Relaxed surfaces of Th5Sb3 (P4/mmm)

Miller indices refer to the conventional cell with roughly a = 4.5 Å, c = 11.8 Å. A slab's termination, or an adsorbate's site, needn't be the most stable one. Unless it was free, the lattice is the bulk crystal's, which may come from another functional.

A (001) slab (3 Sb and 5 Th atoms), relaxed in r2SCAN with the first 4 atoms held:
8
Lattice="4.6013 0 0 0 4.6013 0 0 0 24.405" pbc="T T F"
Th 2.301 2.301 10.883
Sb 0 0 11.218
Th 2.301 0 13.739
Th 0 2.301 13.739
Sb 2.301 2.301 7.621
Th 0 0 8.091
Sb 0 0 16.241
Th 2.301 2.301 16.393
